Relaxed surfaces of Cs2Ir2PtTe6 (P-31m)

Miller indices refer to the conventional cell with roughly a = 7.0 Å, c = 8.5 Å. A slab's termination, or an adsorbate's site, needn't be the most stable one. Unless it was free, the lattice is the bulk crystal's, which may come from another functional.

A (0001) slab (4 Cs, 4 Ir, 2 Pt and 12 Te atoms), relaxed in r2SCAN+rVV10:
22
Lattice="7.0035 0 0 -3.5017 6.0652 0 0 0 33.563" pbc="T T F"
Cs 3.502 2.022 8.495
Te 1.12 2.057 11.158
Te -2.28 4.067 11.158
Te 1.16 6.006 11.158
Ir 3.502 2.022 12.431
Pt 0 0 12.482
Ir 0 4.043 12.539
Te 2.339 0.039 13.811
Te 5.8 2.006 13.811
Te 2.366 4.02 13.811
Cs 0 4.043 16.727
Cs 3.502 2.022 16.836
Te 1.136 2.045 19.752
Te -2.299 4.059 19.752
Te 1.163 6.026 19.752
Ir 3.502 2.022 21.024
Pt 0 0 21.081
Ir 0 4.043 21.132
Te 2.341 0.059 22.405
Te 5.782 1.998 22.405
Te 2.382 4.008 22.405
Cs 0 4.043 25.069

A (0001) slab (4 Cs, 4 Ir, 2 Pt and 12 Te atoms), relaxed in r2SCAN+rVV10 with the first 8 atoms held:
22
Lattice="7.0035 0 0 -3.5017 6.0652 0 0 0 30.594" pbc="T T F"
Pt 0 0 12.486
Ir 3.502 2.022 12.486
Ir 0 4.043 12.486
Te 2.34 0 13.812
Te -1.17 2.026 13.812
Te 2.332 4.039 13.812
Cs 3.502 2.022 16.782
Cs 0 4.043 16.782
Cs 3.502 2.022 8.356
Cs 0 4.043 8.356
Te 4.663 0 11.16
Te 1.17 2.027 11.16
Te -2.331 4.038 11.16
Te 4.681 0 19.677
Te 1.161 2.011 19.677
Te -2.34 4.054 19.677
Pt 0 0 21.031
Ir 3.502 2.022 20.995
Ir 0 4.043 20.995
Te 2.376 0 22.347
Te -1.188 2.058 22.347
Te 2.314 4.008 22.347
